Relaxed structures from a DFT study of ClF3 adsorbed on TiN(111), with a full layer of O in the places of the next N, and H on one O in three

They can include metastable forms and reference structures, such as a clean host or a free molecule. Learned potentials proposed many of the starting structures, and made any amorphous part.

A slab (ClF3H4N36O24Ti48), relaxed in r2SCAN+rVV10 with the first 48 atoms held:
116
Lattice="10.3475 0 0 -5.1737 8.9612 0 0 0 31" pbc="T T F"
O 1.725 0 5
O 6.898 0 5
O -0.862 1.494 5
O 4.311 1.494 5
O 1.725 2.987 5
O 6.898 2.987 5
O -0.862 4.481 5
O 4.311 4.481 5
O -3.449 5.974 5
O 1.725 5.974 5
O -0.862 7.468 5
O 4.311 7.468 5
Ti 3.449 0 5.95
Ti 8.623 0 5.95
Ti 0.862 1.494 5.95
Ti 6.036 1.494 5.95
Ti -1.725 2.987 5.95
Ti 3.449 2.987 5.95
Ti 0.862 4.481 5.95
Ti 6.036 4.481 5.95
Ti -1.725 5.974 5.95
Ti 3.449 5.974 5.95
Ti -4.311 7.468 5.95
Ti 0.862 7.468 5.95
N 0 0 7.17
N 5.174 0 7.17
N 2.587 1.494 7.17
N 7.761 1.494 7.17
N 0 2.987 7.17
N 5.174 2.987 7.17
N -2.587 4.481 7.17
N 2.587 4.481 7.17
N 0 5.974 7.17
N 5.174 5.974 7.17
N -2.587 7.468 7.17
N 2.587 7.468 7.17
Ti 1.725 0 8.389
Ti 6.898 0 8.389
Ti -0.862 1.494 8.389
Ti 4.311 1.494 8.389
Ti 1.725 2.987 8.389
Ti 6.898 2.987 8.389
Ti -0.862 4.481 8.389
Ti 4.311 4.481 8.389
Ti -3.449 5.974 8.389
Ti 1.725 5.974 8.389
Ti -0.862 7.468 8.389
Ti 4.311 7.468 8.389
N 8.622 0.001 9.613
N 0.863 1.493 9.612
N 6.032 1.501 9.613
N -1.723 2.988 9.613
N 3.45 2.989 9.612
N 0.862 4.477 9.611
N 6.035 4.481 9.614
N -1.724 5.972 9.614
N 3.448 5.981 9.613
N -4.308 7.466 9.613
N 0.865 7.469 9.612
N -1.725 8.957 9.61
Ti 5.178 0.004 10.833
Ti 2.593 1.493 10.819
Ti 7.753 1.494 10.832
Ti 0.002 2.982 10.838
Ti 5.167 2.999 10.839
Ti 2.592 4.487 10.834
Ti 7.757 4.475 10.829
Ti 0.006 5.975 10.825
Ti 5.168 5.974 10.84
Ti -2.582 7.46 10.839
Ti 2.583 7.479 10.836
Ti 5.172 8.953 10.821
N 1.72 0.002 12.062
N -0.86 1.504 12.058
N 4.313 1.496 12.062
N 1.713 2.99 12.056
N 6.9 2.988 12.073
N -0.865 4.482 12.068
N 4.323 4.467 12.065
N -3.446 5.983 12.066
N 1.726 5.974 12.066
N -0.875 7.468 12.056
N 4.311 7.468 12.07
N 1.735 8.947 12.062
Ti 8.663 0.064 13.248
Ti 6.073 1.438 13.245
Ti 3.386 2.99 13.246
Ti 3.487 5.911 13.245
Ti 0.794 7.469 13.242
Ti 3.462 0.024 13.289
Ti 0.874 1.49 13.303
Ti 8.61 3 13.325
Ti 0.868 4.505 13.308
Ti 6.069 4.541 13.267
Ti -1.716 5.973 13.3
Ti 6.023 7.476 13.31
O 0.003 0 14.244
O 2.579 1.488 14.226
O 7.761 1.495 14.243
O -2.585 4.477 14.25
O 2.58 4.48 14.236
O 0.001 5.97 14.245
O 5.172 5.98 14.248
O -0.001 8.957 14.228
O -0.001 2.984 14.261
O -2.585 7.477 14.287
O 5.165 2.975 14.375
O 2.585 7.466 14.379
H 2.576 7.453 15.345
H 5.101 2.89 15.351
H 0.529 3.053 15.943
H -2.419 7.69 15.869
F 0.993 3.14 16.75
F -2.289 7.844 16.809
Cl 3.968 0.923 17.015
F 4.771 2.411 16.998

A slab (ClF3H4N36O24Ti48), relaxed in r2SCAN+rVV10 with the first 48 atoms held:
116
Lattice="10.3475 0 0 -5.1737 8.9612 0 0 0 31" pbc="T T F"
O 1.725 0 5
O 6.898 0 5
O -0.862 1.494 5
O 4.311 1.494 5
O 1.725 2.987 5
O 6.898 2.987 5
O -0.862 4.481 5
O 4.311 4.481 5
O -3.449 5.974 5
O 1.725 5.974 5
O -0.862 7.468 5
O 4.311 7.468 5
Ti 3.449 0 5.95
Ti 8.623 0 5.95
Ti 0.862 1.494 5.95
Ti 6.036 1.494 5.95
Ti -1.725 2.987 5.95
Ti 3.449 2.987 5.95
Ti 0.862 4.481 5.95
Ti 6.036 4.481 5.95
Ti -1.725 5.974 5.95
Ti 3.449 5.974 5.95
Ti -4.311 7.468 5.95
Ti 0.862 7.468 5.95
N 0 0 7.17
N 5.174 0 7.17
N 2.587 1.494 7.17
N 7.761 1.494 7.17
N 0 2.987 7.17
N 5.174 2.987 7.17
N -2.587 4.481 7.17
N 2.587 4.481 7.17
N 0 5.974 7.17
N 5.174 5.974 7.17
N -2.587 7.468 7.17
N 2.587 7.468 7.17
Ti 1.725 0 8.389
Ti 6.898 0 8.389
Ti -0.862 1.494 8.389
Ti 4.311 1.494 8.389
Ti 1.725 2.987 8.389
Ti 6.898 2.987 8.389
Ti -0.862 4.481 8.389
Ti 4.311 4.481 8.389
Ti -3.449 5.974 8.389
Ti 1.725 5.974 8.389
Ti -0.862 7.468 8.389
Ti 4.311 7.468 8.389
N 3.446 0.007 9.616
N 0.865 1.507 9.612
N 6.028 1.494 9.616
N 3.457 2.986 9.608
N 8.606 2.989 9.596
N 0.872 4.479 9.61
N 6.025 4.475 9.61
N -1.724 5.983 9.617
N 3.451 5.967 9.619
N -4.301 7.488 9.604
N 0.877 7.45 9.605
N 3.447 8.957 9.614
Ti 0.015 0.033 10.816
Ti 7.751 1.498 10.818
Ti -0.053 3.012 10.788
Ti 7.743 4.484 10.829
Ti 0.017 5.954 10.834
Ti 5.212 6.011 10.785
Ti -2.587 7.498 10.847
Ti 0.015 8.913 10.779
Ti 2.605 1.538 10.879
Ti 5.134 2.983 10.889
Ti 2.612 4.435 10.871
Ti 2.602 7.452 10.851
N 4.345 1.462 12.021
N 1.646 2.987 11.992
N 6.884 2.99 12.048
N 4.342 4.53 12.023
N 1.747 0 12.072
N 9.472 1.491 12.059
N -0.86 4.461 12.06
N -3.445 5.987 12.059
N 1.738 5.968 12.069
N -0.855 7.473 12.074
N 4.309 7.475 12.058
N 1.726 8.953 12.062
Ti 0.942 1.498 13.205
Ti 6.008 1.472 13.208
Ti 0.952 4.47 13.226
Ti 6.005 4.514 13.224
Ti -1.687 5.904 13.248
Ti 3.479 0.182 13.275
Ti 8.545 2.995 13.253
Ti 3.441 5.823 13.305
Ti 0.833 7.46 13.345
Ti 5.95 7.463 13.25
Ti 8.626 0.009 13.385
O 10.336 0.014 14.21
O 7.755 1.484 14.225
O 7.746 4.48 14.228
O -0.002 5.962 14.221
O 5.172 5.978 14.221
O 2.592 7.458 14.235
O -0.002 8.954 14.23
O 2.566 1.533 14.277
O 2.584 4.417 14.296
O -0.012 2.981 14.352
O -2.584 7.481 14.357
O 5.249 2.989 14.458
H 0.152 2.952 15.315
H 5.743 2.985 15.295
H -2.58 7.484 15.323
Ti 3.169 2.974 15.622
H 2.987 7.741 15.974
F 4.027 1.646 16.431
F 1.571 2.914 16.423
F 3.333 8.192 16.715
Cl 4.134 4.557 16.881

A slab (ClF3H4N36O24Ti48), relaxed in r2SCAN+rVV10 with the first 48 atoms held:
116
Lattice="10.3475 0 0 -5.1737 8.9612 0 0 0 31" pbc="T T F"
O 1.725 0 5
O 6.898 0 5
O -0.862 1.494 5
O 4.311 1.494 5
O 1.725 2.987 5
O 6.898 2.987 5
O -0.862 4.481 5
O 4.311 4.481 5
O -3.449 5.974 5
O 1.725 5.974 5
O -0.862 7.468 5
O 4.311 7.468 5
Ti 3.449 0 5.95
Ti 8.623 0 5.95
Ti 0.862 1.494 5.95
Ti 6.036 1.494 5.95
Ti -1.725 2.987 5.95
Ti 3.449 2.987 5.95
Ti 0.862 4.481 5.95
Ti 6.036 4.481 5.95
Ti -1.725 5.974 5.95
Ti 3.449 5.974 5.95
Ti -4.311 7.468 5.95
Ti 0.862 7.468 5.95
N 0 0 7.17
N 5.174 0 7.17
N 2.587 1.494 7.17
N 7.761 1.494 7.17
N 0 2.987 7.17
N 5.174 2.987 7.17
N -2.587 4.481 7.17
N 2.587 4.481 7.17
N 0 5.974 7.17
N 5.174 5.974 7.17
N -2.587 7.468 7.17
N 2.587 7.468 7.17
Ti 1.725 0 8.389
Ti 6.898 0 8.389
Ti -0.862 1.494 8.389
Ti 4.311 1.494 8.389
Ti 1.725 2.987 8.389
Ti 6.898 2.987 8.389
Ti -0.862 4.481 8.389
Ti 4.311 4.481 8.389
Ti -3.449 5.974 8.389
Ti 1.725 5.974 8.389
Ti -0.862 7.468 8.389
Ti 4.311 7.468 8.389
N 3.45 0.001 9.61
N 0.861 1.495 9.613
N 6.036 1.497 9.613
N -1.725 2.988 9.615
N 3.453 2.99 9.612
N 0.858 4.476 9.613
N 6.038 4.482 9.611
N -1.725 5.978 9.613
N 3.449 5.975 9.613
N -4.307 7.47 9.611
N 0.863 7.466 9.614
N 3.445 8.956 9.612
Ti 10.339 0.002 10.832
Ti 2.583 1.497 10.817
Ti 7.766 1.488 10.836
Ti -0.005 2.982 10.836
Ti 5.18 2.997 10.84
Ti -2.581 4.481 10.829
Ti 2.578 4.485 10.833
Ti 0.004 5.969 10.841
Ti 5.171 5.978 10.82
Ti -2.58 7.476 10.841
Ti 2.584 7.46 10.833
Ti 0.005 8.958 10.822
N 6.899 0.001 12.068
N -0.855 1.508 12.061
N 4.312 1.491 12.061
N 1.725 2.99 12.065
N 6.889 2.986 12.064
N -0.86 4.481 12.073
N 4.317 4.47 12.058
N 1.732 5.987 12.063
N 6.897 5.969 12.067
N -0.875 7.466 12.061
N 4.307 7.469 12.063
N -3.445 8.951 12.054
Ti 0.898 1.441 13.239
Ti 3.487 5.917 13.24
Ti 0.795 7.474 13.241
Ti 3.463 0.016 13.296
Ti 8.665 0.068 13.251
Ti 6.047 1.488 13.318
Ti 3.431 2.989 13.307
Ti 8.564 2.995 13.253
Ti 0.896 4.545 13.262
Ti 6.047 4.496 13.315
Ti -1.715 5.967 13.314
Ti 6.019 7.467 13.292
O 5.172 0.004 14.243
O 2.595 1.493 14.224
O 7.755 1.483 14.247
O 2.586 4.474 14.238
O 7.757 4.484 14.248
O -0.004 5.972 14.25
O 5.175 5.975 14.241
O 5.169 8.948 14.23
O 5.17 2.984 14.26
O -2.596 7.477 14.285
O 0.007 2.979 14.375
O 2.588 7.466 14.38
H 2.594 7.457 15.346
H 0.063 2.917 15.353
H -2.793 7.745 15.859
H 4.7 3.084 15.958
F 4.248 3.175 16.771
F -2.939 7.926 16.791
Cl 1.166 1.013 17.008
F 0.374 2.507 17.017

A slab (ClF3H4N36O24Ti48), relaxed in r2SCAN+rVV10 with the first 48 atoms held:
116
Lattice="10.3475 0 0 -5.1737 8.9612 0 0 0 31" pbc="T T F"
O 1.725 0 5
O 6.898 0 5
O -0.862 1.494 5
O 4.311 1.494 5
O 1.725 2.987 5
O 6.898 2.987 5
O -0.862 4.481 5
O 4.311 4.481 5
O -3.449 5.974 5
O 1.725 5.974 5
O -0.862 7.468 5
O 4.311 7.468 5
Ti 3.449 0 5.95
Ti 8.623 0 5.95
Ti 0.862 1.494 5.95
Ti 6.036 1.494 5.95
Ti -1.725 2.987 5.95
Ti 3.449 2.987 5.95
Ti 0.862 4.481 5.95
Ti 6.036 4.481 5.95
Ti -1.725 5.974 5.95
Ti 3.449 5.974 5.95
Ti -4.311 7.468 5.95
Ti 0.862 7.468 5.95
N 0 0 7.17
N 5.174 0 7.17
N 2.587 1.494 7.17
N 7.761 1.494 7.17
N 0 2.987 7.17
N 5.174 2.987 7.17
N -2.587 4.481 7.17
N 2.587 4.481 7.17
N 0 5.974 7.17
N 5.174 5.974 7.17
N -2.587 7.468 7.17
N 2.587 7.468 7.17
Ti 1.725 0 8.389
Ti 6.898 0 8.389
Ti -0.862 1.494 8.389
Ti 4.311 1.494 8.389
Ti 1.725 2.987 8.389
Ti 6.898 2.987 8.389
Ti -0.862 4.481 8.389
Ti 4.311 4.481 8.389
Ti -3.449 5.974 8.389
Ti 1.725 5.974 8.389
Ti -0.862 7.468 8.389
Ti 4.311 7.468 8.389
N 3.452 0.002 9.611
N 0.861 1.496 9.612
N 6.035 1.496 9.613
N -1.724 2.987 9.614
N 3.453 2.989 9.613
N 0.858 4.477 9.612
N 6.037 4.481 9.61
N -1.724 5.979 9.613
N 3.448 5.975 9.612
N -4.307 7.47 9.611
N 0.863 7.467 9.615
N 3.446 8.956 9.612
Ti 10.34 0.005 10.832
Ti 2.583 1.497 10.821
Ti 7.765 1.487 10.835
Ti -0.004 2.983 10.833
Ti 5.18 2.994 10.839
Ti -2.581 4.481 10.823
Ti 2.577 4.484 10.832
Ti 0.003 5.971 10.842
Ti 5.171 5.978 10.816
Ti -2.58 7.477 10.841
Ti 2.585 7.46 10.836
Ti 0.005 8.959 10.829
N 6.898 0.002 12.072
N -0.854 1.508 12.06
N 4.31 1.489 12.067
N 1.724 2.99 12.065
N 6.886 2.985 12.06
N -0.86 4.481 12.069
N 4.316 4.469 12.055
N 1.732 5.99 12.063
N 6.898 5.969 12.062
N -0.873 7.467 12.067
N 4.308 7.469 12.061
N -3.442 8.951 12.056
Ti 0.9 1.435 13.24
Ti 8.558 2.994 13.239
Ti 3.484 5.921 13.243
Ti 3.46 0.013 13.308
Ti 8.659 0.064 13.254
Ti 6.045 1.485 13.322
Ti 3.434 2.985 13.306
Ti 0.903 4.55 13.253
Ti 6.048 4.497 13.31
Ti -1.713 5.967 13.309
Ti 0.803 7.473 13.257
Ti 6.016 7.47 13.284
O 0.001 -0.001 14.229
O 5.172 0.004 14.249
O 2.585 1.494 14.241
O 7.758 1.488 14.245
O 2.586 4.473 14.236
O 7.756 4.483 14.244
O -0.006 5.965 14.25
O 5.178 5.967 14.224
O 5.17 2.987 14.26
O -2.601 7.464 14.286
O 0.002 2.985 14.38
O 2.601 7.464 14.375
H 0.011 2.978 15.346
H 2.699 7.442 15.351
H 4.822 3.374 15.944
H -2.873 7.481 15.868
F 4.495 3.702 16.756
F -3.071 7.502 16.808
F 3.279 7.375 16.998
Cl 4.969 7.423 17.014

A slab (ClF3H4N36O24Ti48), relaxed in rev-vdW-DF2 with the first 48 atoms held:
116
Lattice="10.362 0 0 -5.181 8.9737 0 0 0 31.0434" pbc="T T F"
O 1.727 0 5.007
O 6.908 0 5.007
O -0.863 1.496 5.007
O 4.317 1.496 5.007
O 1.727 2.991 5.007
O 6.908 2.991 5.007
O -0.863 4.487 5.007
O 4.317 4.487 5.007
O -3.454 5.982 5.007
O 1.727 5.982 5.007
O -0.863 7.479 5.007
O 4.317 7.479 5.007
Ti 3.454 0 5.958
Ti 8.635 0 5.958
Ti 0.863 1.496 5.958
Ti 6.045 1.496 5.958
Ti -1.727 2.991 5.958
Ti 3.454 2.991 5.958
Ti 0.863 4.487 5.958
Ti 6.045 4.487 5.958
Ti -1.727 5.982 5.958
Ti 3.454 5.982 5.958
Ti -4.317 7.479 5.958
Ti 0.863 7.479 5.958
N 0 0 7.18
N 5.181 0 7.18
N 2.591 1.496 7.18
N 7.772 1.496 7.18
N 0 2.991 7.18
N 5.181 2.991 7.18
N -2.591 4.487 7.18
N 2.591 4.487 7.18
N 0 5.982 7.18
N 5.181 5.982 7.18
N -2.591 7.479 7.18
N 2.591 7.479 7.18
Ti 1.727 0 8.401
Ti 6.908 0 8.401
Ti -0.863 1.496 8.401
Ti 4.317 1.496 8.401
Ti 1.727 2.991 8.401
Ti 6.908 2.991 8.401
Ti -0.863 4.487 8.401
Ti 4.317 4.487 8.401
Ti -3.454 5.982 8.401
Ti 1.727 5.982 8.401
Ti -0.863 7.479 8.401
Ti 4.317 7.479 8.401
N 3.451 0.006 9.629
N 0.867 1.509 9.625
N 6.036 1.497 9.628
N 3.461 2.991 9.621
N 8.619 2.994 9.608
N 0.872 4.485 9.623
N 6.034 4.482 9.623
N -1.727 5.991 9.63
N 3.456 5.975 9.631
N -4.306 7.498 9.617
N 0.878 7.461 9.618
N 3.452 8.97 9.627
Ti 0.017 0.031 10.832
Ti 7.762 1.501 10.832
Ti -0.052 3.012 10.805
Ti 7.756 4.49 10.843
Ti 0.016 5.964 10.847
Ti 5.217 6.02 10.802
Ti 0.017 8.928 10.798
Ti 2.608 1.538 10.889
Ti 5.144 2.989 10.899
Ti 2.615 4.445 10.883
Ti -2.589 7.506 10.863
Ti 2.605 7.463 10.865
N 4.348 1.469 12.039
N 1.655 2.991 12.01
N 4.345 4.532 12.042
N 1.749 0.001 12.087
N 9.488 1.494 12.073
N 6.894 2.993 12.062
N -0.86 4.468 12.075
N -3.45 5.995 12.074
N 1.741 5.977 12.084
N -0.858 7.484 12.089
N 4.314 7.483 12.073
N 1.728 8.966 12.075
Ti 0.942 1.5 13.224
Ti 6.018 1.474 13.228
Ti 0.953 4.477 13.244
Ti 6.014 4.52 13.239
Ti 3.482 0.181 13.292
Ti 8.558 2.998 13.272
Ti 3.445 5.835 13.327
Ti -1.69 5.912 13.267
Ti 5.958 7.476 13.27
Ti 8.637 0.01 13.384
Ti 0.833 7.47 13.356
O 10.35 0.013 14.24
O -0.001 5.969 14.248
O 5.179 5.984 14.249
O 2.57 1.538 14.3
O 7.766 1.488 14.251
O 2.588 4.425 14.323
O 7.758 4.485 14.255
O 2.596 7.471 14.263
O -0.003 8.97 14.253
O -0.01 2.986 14.377
O -2.588 7.491 14.384
O 5.26 2.993 14.488
H 0.165 2.962 15.349
H 5.772 2.991 15.326
H -2.579 7.492 15.36
Ti 3.169 2.978 15.676
H 2.773 7.738 16.006
F 4.01 1.63 16.49
F 1.553 2.932 16.474
Cl 4.152 4.558 16.922
F 2.929 8.076 16.878

A slab (ClF3H4N36O24Ti48), relaxed in vdW-DF2 with the first 48 atoms held:
116
Lattice="10.6041 0 0 -5.3021 9.1834 0 0 0 31.7688" pbc="T T F"
O 1.768 0 5.124
O 7.069 0 5.124
O -0.883 1.531 5.124
O 4.418 1.531 5.124
O 1.768 3.061 5.124
O 7.069 3.061 5.124
O -0.883 4.592 5.124
O 4.418 4.592 5.124
O -3.535 6.122 5.124
O 1.768 6.122 5.124
O -0.883 7.653 5.124
O 4.418 7.653 5.124
Ti 3.534 0 6.098
Ti 8.837 0 6.098
Ti 0.883 1.531 6.098
Ti 6.186 1.531 6.098
Ti -1.768 3.061 6.098
Ti 3.534 3.061 6.098
Ti 0.883 4.592 6.098
Ti 6.186 4.592 6.098
Ti -1.768 6.122 6.098
Ti 3.534 6.122 6.098
Ti -4.418 7.653 6.098
Ti 0.883 7.653 6.098
N 0 0 7.348
N 5.302 0 7.348
N 2.651 1.531 7.348
N 7.953 1.531 7.348
N 0 3.061 7.348
N 5.302 3.061 7.348
N -2.651 4.592 7.348
N 2.651 4.592 7.348
N 0 6.122 7.348
N 5.302 6.122 7.348
N -2.651 7.653 7.348
N 2.651 7.653 7.348
Ti 1.768 0 8.597
Ti 7.069 0 8.597
Ti -0.883 1.531 8.597
Ti 4.418 1.531 8.597
Ti 1.768 3.061 8.597
Ti 7.069 3.061 8.597
Ti -0.883 4.592 8.597
Ti 4.418 4.592 8.597
Ti -3.535 6.122 8.597
Ti 1.768 6.122 8.597
Ti -0.883 7.653 8.597
Ti 4.418 7.653 8.597
N 0.887 1.545 9.849
N 3.543 3.06 9.845
N 8.819 3.064 9.831
N 0.896 4.589 9.843
N 6.173 4.587 9.846
N 0.902 7.634 9.842
N -4.406 7.676 9.844
N 3.532 0.006 9.854
N 6.177 1.528 9.855
N -1.766 6.132 9.855
N 3.538 6.116 9.856
N 3.532 9.178 9.852
Ti -0.057 3.096 11.045
Ti 5.348 6.164 11.046
Ti 0.016 9.122 11.041
Ti 0.014 0.048 11.077
Ti 7.949 1.533 11.081
Ti 2.682 4.536 11.15
Ti 7.929 4.598 11.091
Ti 0.029 6.093 11.093
Ti 2.674 7.635 11.13
Ti -2.647 7.689 11.123
Ti 2.676 1.583 11.158
Ti 5.254 3.058 11.172
N 4.452 1.488 12.315
N 9.705 1.532 12.344
N 1.672 3.061 12.28
N 7.054 3.064 12.341
N 4.453 4.649 12.315
N 1.795 0.004 12.375
N -0.887 4.57 12.351
N -3.532 6.136 12.353
N 1.783 6.11 12.365
N -0.87 7.647 12.362
N 4.422 7.669 12.35
N 1.767 9.176 12.353
Ti 0.95 1.539 13.519
Ti 6.149 1.507 13.523
Ti 3.546 0.239 13.642
Ti 8.746 3.063 13.582
Ti 0.981 4.576 13.551
Ti 6.149 4.626 13.556
Ti 3.515 5.935 13.637
Ti -1.731 6.046 13.566
Ti 6.077 7.64 13.58
Ti 0.825 7.641 13.685
Ti 3.522 9.171 13.753
O 10.577 0.014 14.548
O 7.957 1.514 14.559
O 2.615 1.583 14.633
O 7.942 4.589 14.555
O -0.001 6.108 14.553
O 5.297 6.124 14.558
O 2.648 7.646 14.575
O -0.009 9.172 14.563
O -0.025 3.058 14.694
O 2.648 4.515 14.66
O -2.648 7.673 14.692
O 5.404 3.063 14.814
H 0.1 3.034 15.665
H 5.896 3.04 15.659
H -2.637 7.662 15.665
Ti 3.212 3.078 16.056
H 2.782 7.823 16.414
F 4.1 1.706 16.846
F 1.581 3 16.863
Cl 4.202 4.68 17.319
F 2.905 8.123 17.302
